Relaxed structures from a DFT study of CNH adsorbed on Al/Ni-terminated NiAl(110) precovered with 6.4 CN per nm²

They can include metastable forms and reference structures, such as a clean host or a free molecule. Learned potentials proposed many of the starting structures, and made any amorphous part.

A slab (Al32C7HN7Ni32), relaxed in rev-vdW-DF2 with the first 32 atoms held:
79
Lattice="9.9787 0 0 -3.3262 9.408 0 0 0 22.5" pbc="T T F"
Ni 0 0 6
Al 2.495 0 6
Ni 4.989 0 6
Al 7.484 0 6
Al -0.832 2.352 6
Ni 1.663 2.352 6
Al 4.158 2.352 6
Ni 6.652 2.352 6
Ni -1.663 4.704 6
Al 0.832 4.704 6
Ni 3.326 4.704 6
Al 5.821 4.704 6
Al -2.495 7.056 6
Ni 0 7.056 6
Al 2.495 7.056 6
Ni 4.989 7.056 6
Al 0.832 1.176 8.037
Ni 3.326 1.176 8.037
Al 5.821 1.176 8.037
Ni 8.316 1.176 8.037
Ni 0 3.528 8.037
Al 2.495 3.528 8.037
Ni 4.989 3.528 8.037
Al 7.484 3.528 8.037
Al -0.832 5.88 8.037
Ni 1.663 5.88 8.037
Al 4.158 5.88 8.037
Ni 6.653 5.88 8.037
Ni -1.663 8.232 8.037
Al 0.832 8.232 8.037
Ni 3.326 8.232 8.037
Al 5.821 8.232 8.037
Al 2.505 0.009 10.003
Al 7.489 0.002 9.995
Al 4.156 2.344 10.038
Al 9.127 2.362 9.992
Al 0.826 4.705 9.993
Al 2.514 7.039 10
Al -2.486 7.067 10.035
Al 5.816 4.701 10.052
Ni 0.003 7.059 10.148
Ni 1.671 9.389 10.148
Ni 1.648 2.351 10.153
Ni 6.632 2.366 10.157
Ni 3.338 4.678 10.16
Ni 8.293 4.721 10.159
Ni 5.018 7.057 10.163
Ni -3.321 9.401 10.168
Ni 8.321 1.175 11.894
Ni -0.005 3.531 11.895
Ni 1.668 5.858 11.894
Ni 3.362 8.225 11.9
Ni 3.344 1.189 12.011
Ni -1.603 8.29 12.039
Al 0.869 1.145 12.146
Al 4.259 5.803 12.143
Ni 6.68 5.919 12.069
Al 0.824 8.233 12.14
Al 5.769 1.209 12.155
Al 2.544 3.479 12.171
Ni 4.954 3.466 12.156
Al 7.403 3.59 12.165
Al -0.909 5.936 12.173
Al 5.919 8.172 12.221
C 7.064 0.324 13.403
C 8.704 2.664 13.386
C 0.374 5.006 13.399
C 2.984 6.71 13.388
N -0.279 1.962 13.513
N 1.387 4.332 13.526
N 1.989 7.41 13.504
N 4.712 9.004 13.522
C -0.908 9.218 13.496
C 4.988 3.597 13.942
C 6.596 6.232 13.897
N 2.995 0.565 14.23
N 5.035 3.736 15.116
N 6.505 6.348 15.065
H 5.364 4.381 15.833

A slab (Al32C7HN7Ni32), relaxed in rev-vdW-DF2 with the first 32 atoms held:
79
Lattice="9.9787 0 0 -3.3262 9.408 0 0 0 22.5" pbc="T T F"
Ni 0 0 6
Al 2.495 0 6
Ni 4.989 0 6
Al 7.484 0 6
Al -0.832 2.352 6
Ni 1.663 2.352 6
Al 4.158 2.352 6
Ni 6.652 2.352 6
Ni -1.663 4.704 6
Al 0.832 4.704 6
Ni 3.326 4.704 6
Al 5.821 4.704 6
Al -2.495 7.056 6
Ni 0 7.056 6
Al 2.495 7.056 6
Ni 4.989 7.056 6
Al 0.832 1.176 8.037
Ni 3.326 1.176 8.037
Al 5.821 1.176 8.037
Ni 8.316 1.176 8.037
Ni 0 3.528 8.037
Al 2.495 3.528 8.037
Ni 4.989 3.528 8.037
Al 7.484 3.528 8.037
Al -0.832 5.88 8.037
Ni 1.663 5.88 8.037
Al 4.158 5.88 8.037
Ni 6.653 5.88 8.037
Ni -1.663 8.232 8.037
Al 0.832 8.232 8.037
Ni 3.326 8.232 8.037
Al 5.821 8.232 8.037
Al 2.502 0.001 9.976
Al 4.178 2.356 10.034
Al 9.113 2.362 10.006
Al 0.827 4.702 9.979
Al 5.814 4.698 10.05
Al 2.515 7.046 9.995
Al 7.467 7.064 10.009
Al 7.48 0.024 10.052
Ni 1.655 2.35 10.095
Ni 0.003 7.056 10.104
Ni 5.003 7.057 10.143
Ni 6.635 9.4 10.14
Ni 5.017 0.012 10.163
Ni 6.634 2.362 10.227
Ni 3.34 4.705 10.162
Ni 8.282 4.69 10.164
Ni 3.324 1.164 11.903
Ni 0.017 3.527 11.895
Ni 1.659 5.864 11.886
Ni -1.641 8.248 11.891
Ni 8.375 1.217 12.015
Ni 6.698 5.907 12.01
Ni 3.288 8.211 11.956
Al 0.778 1.215 12.107
Al 2.555 3.452 12.131
Ni 4.967 3.513 12.104
Al -0.884 5.924 12.111
Al 0.891 8.18 12.125
Al 4.241 5.806 12.184
Al 5.731 8.344 12.224
Al 5.844 1.146 12.312
Al 7.411 3.621 12.258
C 0.4 5.03 13.349
C 2.058 0.338 13.362
N 1.359 4.265 13.469
C 3.307 7.25 13.512
N -0.312 8.975 13.459
C 8.306 2.155 13.591
C 6.603 6.864 13.572
C 4.896 3.545 13.901
N 3.585 6.271 14.141
N 8.021 3.132 14.221
N 6.332 7.855 14.185
C 5.679 0.764 14.25
N 4.855 3.572 15.075
N 5.547 0.551 15.391
H 5.024 3.166 15.985

A slab (Al32C7HN7Ni32), relaxed in rev-vdW-DF2 with the first 32 atoms held:
79
Lattice="9.9787 0 0 -3.3262 9.408 0 0 0 22.5" pbc="T T F"
Ni 0 0 6
Al 2.495 0 6
Ni 4.989 0 6
Al 7.484 0 6
Al -0.832 2.352 6
Ni 1.663 2.352 6
Al 4.158 2.352 6
Ni 6.652 2.352 6
Ni -1.663 4.704 6
Al 0.832 4.704 6
Ni 3.326 4.704 6
Al 5.821 4.704 6
Al -2.495 7.056 6
Ni 0 7.056 6
Al 2.495 7.056 6
Ni 4.989 7.056 6
Al 0.832 1.176 8.037
Ni 3.326 1.176 8.037
Al 5.821 1.176 8.037
Ni 8.316 1.176 8.037
Ni 0 3.528 8.037
Al 2.495 3.528 8.037
Ni 4.989 3.528 8.037
Al 7.484 3.528 8.037
Al -0.832 5.88 8.037
Ni 1.663 5.88 8.037
Al 4.158 5.88 8.037
Ni 6.653 5.88 8.037
Ni -1.663 8.232 8.037
Al 0.832 8.232 8.037
Ni 3.326 8.232 8.037
Al 5.821 8.232 8.037
Al 7.479 0.004 9.995
Al 4.156 2.338 10.035
Al 9.129 2.364 9.991
Al 0.83 4.704 9.997
Al 5.82 4.701 10.05
Al 2.518 7.038 10.001
Al -2.484 7.063 10.023
Al -0.825 9.405 10.007
Ni 1.659 2.348 10.147
Ni 9.974 0.002 10.161
Ni 6.631 2.367 10.158
Ni 3.34 4.679 10.161
Ni 8.299 4.721 10.156
Ni 0.022 7.062 10.171
Ni 5.019 7.059 10.157
Ni 1.656 9.38 10.16
Ni 8.311 1.181 11.895
Ni -0.005 3.523 11.895
Ni 1.673 5.861 11.904
Ni 3.365 8.219 11.898
Ni -1.676 8.242 11.977
Al 0.87 1.152 12.14
Ni 3.298 1.165 12.054
Al 5.755 1.203 12.143
Ni 4.956 3.457 12.141
Al 4.285 5.788 12.134
Ni 6.695 5.932 12.069
Al 2.544 3.478 12.167
Al 7.402 3.593 12.165
Al -0.901 5.918 12.176
Al 0.837 8.222 12.192
Al 5.902 8.182 12.222
C 7.049 0.332 13.399
C 8.7 2.664 13.387
C 0.386 5.003 13.409
C 3.034 6.682 13.39
C 2.809 0.071 13.464
N -0.277 1.97 13.513
N 1.396 4.326 13.531
N 2.052 7.395 13.515
N 4.701 9.018 13.527
C 4.994 3.577 13.925
C 6.553 6.224 13.897
N -0.726 8.42 14.009
N 5.047 3.73 15.101
N 6.413 6.311 15.062
H 5.396 4.446 15.747

A slab (Al32C7HN7Ni32), relaxed in rev-vdW-DF2 with the first 32 atoms held:
79
Lattice="9.9787 0 0 -3.3262 9.408 0 0 0 22.5" pbc="T T F"
Ni 0 0 6
Al 2.495 0 6
Ni 4.989 0 6
Al 7.484 0 6
Al -0.832 2.352 6
Ni 1.663 2.352 6
Al 4.158 2.352 6
Ni 6.652 2.352 6
Ni -1.663 4.704 6
Al 0.832 4.704 6
Ni 3.326 4.704 6
Al 5.821 4.704 6
Al -2.495 7.056 6
Ni 0 7.056 6
Al 2.495 7.056 6
Ni 4.989 7.056 6
Al 0.832 1.176 8.037
Ni 3.326 1.176 8.037
Al 5.821 1.176 8.037
Ni 8.316 1.176 8.037
Ni 0 3.528 8.037
Al 2.495 3.528 8.037
Ni 4.989 3.528 8.037
Al 7.484 3.528 8.037
Al -0.832 5.88 8.037
Ni 1.663 5.88 8.037
Al 4.158 5.88 8.037
Ni 6.653 5.88 8.037
Ni -1.663 8.232 8.037
Al 0.832 8.232 8.037
Ni 3.326 8.232 8.037
Al 5.821 8.232 8.037
Al 7.482 0.01 10.012
Al 4.196 2.343 10.001
Al 9.121 2.347 10.023
Al 0.84 4.726 10.009
Al 5.835 4.663 10.032
Al 2.49 7.05 10
Al -2.483 7.061 10.005
Al -0.836 9.4 9.994
Ni 1.673 2.368 10.09
Ni 3.33 4.698 10.123
Ni 4.984 7.044 10.096
Ni 6.642 9.4 10.123
Ni 6.678 2.345 10.207
Ni -1.658 4.704 10.185
Ni 1.651 9.392 10.191
Ni 0.009 7.068 10.252
Ni 3.32 1.202 11.887
Ni -0.007 3.506 11.896
Ni 6.632 5.857 11.908
Ni 3.355 8.237 11.922
Ni 4.936 3.504 12.027
Ni 1.713 5.902 11.967
Ni -1.684 8.275 11.951
Ni 8.33 1.131 12.087
Al 0.741 1.248 12.067
Al 2.551 3.483 12.11
Al 4.262 5.783 12.126
Al 5.744 8.254 12.102
Al 5.897 1.119 12.196
Al -0.837 5.866 12.224
Al 7.476 3.531 12.3
Al 0.851 8.249 12.281
C 2.023 0.489 13.373
C 0.422 4.857 13.427
C -2.199 6.727 13.427
C 3.112 6.781 13.395
N 1.351 4.07 13.548
N 6.742 7.363 13.541
N -0.325 9.175 13.534
C 5.012 2.534 13.588
N 2.126 7.488 13.587
C 8.446 1.004 13.865
N 5.334 1.548 14.186
C 7.64 3.825 14.259
N 8.518 0.905 15.042
N 7.79 3.942 15.412
H 8.346 1.392 15.916

A slab (Al32C7HN7Ni32), relaxed in rev-vdW-DF2 with the first 32 atoms held:
79
Lattice="9.9787 0 0 -3.3262 9.408 0 0 0 22.5" pbc="T T F"
Ni 0 0 6
Al 2.495 0 6
Ni 4.989 0 6
Al 7.484 0 6
Al -0.832 2.352 6
Ni 1.663 2.352 6
Al 4.158 2.352 6
Ni 6.652 2.352 6
Ni -1.663 4.704 6
Al 0.832 4.704 6
Ni 3.326 4.704 6
Al 5.821 4.704 6
Al -2.495 7.056 6
Ni 0 7.056 6
Al 2.495 7.056 6
Ni 4.989 7.056 6
Al 0.832 1.176 8.037
Ni 3.326 1.176 8.037
Al 5.821 1.176 8.037
Ni 8.316 1.176 8.037
Ni 0 3.528 8.037
Al 2.495 3.528 8.037
Ni 4.989 3.528 8.037
Al 7.484 3.528 8.037
Al -0.832 5.88 8.037
Ni 1.663 5.88 8.037
Al 4.158 5.88 8.037
Ni 6.653 5.88 8.037
Ni -1.663 8.232 8.037
Al 0.832 8.232 8.037
Ni 3.326 8.232 8.037
Al 5.821 8.232 8.037
Al 2.495 0.009 9.988
Al 7.496 0.039 10.038
Al 4.15 2.348 10.022
Al 9.109 2.373 9.99
Al 0.794 4.691 10.031
Al 2.515 7.045 9.997
Al -2.487 7.067 10.007
Ni -0.003 0.008 10.128
Ni 1.632 2.357 10.12
Al 5.791 4.709 10.054
Ni 0.003 7.054 10.137
Ni 1.682 9.395 10.135
Ni 6.631 2.378 10.201
Ni 3.316 4.685 10.172
Ni 8.266 4.703 10.181
Ni 5.012 7.077 10.156
Ni 1.697 5.863 11.898
Ni 3.376 8.208 11.911
Ni 3.348 1.141 11.962
Ni 8.425 1.312 12.027
Ni -0.094 3.399 12.019
Ni 6.679 5.988 12.034
Ni -1.577 8.239 11.999
Al 0.837 1.183 12.084
Al 2.493 3.449 12.147
Ni 4.865 3.441 12.142
Al -0.898 5.925 12.147
Al 0.822 8.243 12.131
Al 5.748 1.193 12.159
Al 7.264 3.684 12.23
Al 4.267 5.816 12.166
Al 5.941 8.222 12.173
C 8.694 2.693 13.428
C 0.384 4.995 13.352
C 2.078 7.328 13.4
C 4.655 9.147 13.379
C -1.279 9.361 13.424
N 6.955 0.399 13.466
N 1.341 4.25 13.516
N 3.087 6.64 13.503
C 6.445 6.297 13.85
N 1.996 1.078 13.887
C 4.816 3.63 13.921
N 7.946 3.195 14.224
N 6.271 6.439 15.005
N 4.79 3.792 15.092
H 5.156 4.367 15.847

A slab (Al32C6N6Ni32), relaxed in rev-vdW-DF2 with the first 32 atoms held:
76
Lattice="9.9787 0 0 -3.3262 9.408 0 0 0 22.5" pbc="T T F"
Ni 0 0 6
Al 2.495 0 6
Ni 4.989 0 6
Al 7.484 0 6
Al -0.832 2.352 6
Ni 1.663 2.352 6
Al 4.158 2.352 6
Ni 6.652 2.352 6
Ni -1.663 4.704 6
Al 0.832 4.704 6
Ni 3.326 4.704 6
Al 5.821 4.704 6
Al -2.495 7.056 6
Ni 0 7.056 6
Al 2.495 7.056 6
Ni 4.989 7.056 6
Al 0.832 1.176 8.037
Ni 3.326 1.176 8.037
Al 5.821 1.176 8.037
Ni 8.316 1.176 8.037
Ni 0 3.528 8.037
Al 2.495 3.528 8.037
Ni 4.989 3.528 8.037
Al 7.484 3.528 8.037
Al -0.832 5.88 8.037
Ni 1.663 5.88 8.037
Al 4.158 5.88 8.037
Ni 6.653 5.88 8.037
Ni -1.663 8.232 8.037
Al 0.832 8.232 8.037
Ni 3.326 8.232 8.037
Al 5.821 8.232 8.037
Al 2.508 0.021 10.007
Al 4.143 2.334 10.013
Al -0.834 2.358 10.002
Al 0.809 4.712 9.995
Al 5.819 4.714 10.013
Al 2.5 7.057 10.008
Al 7.481 7.058 10.041
Al 4.169 9.401 9.998
Ni 6.658 2.343 10.101
Ni 3.305 4.702 10.112
Ni -0.008 7.069 10.148
Ni 5.009 0.006 10.164
Ni 1.662 2.374 10.163
Ni 8.282 4.703 10.169
Ni 4.997 7.049 10.171
Ni -3.318 9.39 10.18
Ni 8.325 1.166 11.887
Ni 0.008 3.539 11.9
Ni 4.974 3.503 11.906
Ni 1.643 5.863 11.887
Ni 3.365 8.233 11.905
Ni 3.359 1.224 12.03
Ni -1.605 8.296 12.017
Al 0.882 1.153 12.148
Ni 6.635 5.849 12.051
Al 0.821 8.253 12.143
Al 5.754 1.277 12.215
Al 2.602 3.497 12.24
Al 7.375 3.564 12.207
Al 4.238 5.77 12.188
Al -0.941 5.939 12.172
Al 5.932 8.137 12.258
C 7.062 0.334 13.39
C 8.723 2.656 13.382
C 0.35 5.027 13.395
C 2.964 6.73 13.385
N -0.263 1.953 13.516
N 1.363 4.35 13.512
N 1.969 7.426 13.507
N 4.715 9.019 13.496
C -0.912 9.196 13.491
C 6.409 6.316 13.835
N 2.991 0.508 14.256
N 6.268 6.627 14.962
